Relaxed crystal structures

CrMnB3 (Cmcm), no spin, relaxed in r2SCAN:
{"group": "Cmcm", "cell": {"a": 2.882, "b": 17.884, "c": 2.935}, "sites": [["Cr", "4c", 0, 0.0718, 0.25], ["Mn", "4c", 0, 0.7993, 0.25], ["B", "4c", 0, 0.3794, 0.25], ["B", "4c", 0, 0.4759, 0.25], ["B", "4c", 0, 0.6767, 0.25]]}

Eu2MgGa3 (Cm), relaxed in r2SCAN:
{"group": "Cm", "cell": {"a": 10.943, "b": 4.645, "c": 7.673, "beta": 133.83}, "sites": [["Eu", "2a", 0, 0, 0], ["Eu", "2a", 0.0944, 0, 0.5995], ["Mg", "2a", 0.3825, 0, 0.2032], ["Ga", "2a", 0.3874, 0, 0.586], ["Ga", "2a", 0.7004, 0, 0.0017], ["Ga", "2a", 0.716, 0, 0.3969]]}

Sr2MgGa3 (Cm), relaxed in r2SCAN:
{"group": "Cm", "cell": {"a": 11.242, "b": 4.715, "c": 7.859, "beta": 133.34}, "sites": [["Sr", "2a", 0, 0, 0], ["Sr", "2a", 0.1001, 0, 0.6052], ["Mg", "2a", 0.3803, 0, 0.2079], ["Ga", "2a", 0.3922, 0, 0.5897], ["Ga", "2a", 0.7026, 0, 0.0063], ["Ga", "2a", 0.72, 0, 0.397]]}

Eu2MgGa3 (Cm), relaxed in HSE06:
{"group": "Cm", "cell": {"a": 11.134, "b": 4.709, "c": 7.791, "beta": 133.81}, "sites": [["Eu", "2a", 0, 0, 0], ["Eu", "2a", 0.0966, 0, 0.6024], ["Mg", "2a", 0.3827, 0, 0.2056], ["Ga", "2a", 0.3889, 0, 0.5853], ["Ga", "2a", 0.7004, 0, 0.0047], ["Ga", "2a", 0.7176, 0, 0.3944]]}

Sr2MgGa3 (Cm), relaxed in HSE06:
{"group": "Cm", "cell": {"a": 11.286, "b": 4.733, "c": 7.89, "beta": 133.18}, "sites": [["Sr", "2a", 0, 0, 0], ["Sr", "2a", 0.1008, 0, 0.6059], ["Mg", "2a", 0.3809, 0, 0.2078], ["Ga", "2a", 0.393, 0, 0.5898], ["Ga", "2a", 0.7017, 0, 0.0061], ["Ga", "2a", 0.7204, 0, 0.3954]]}
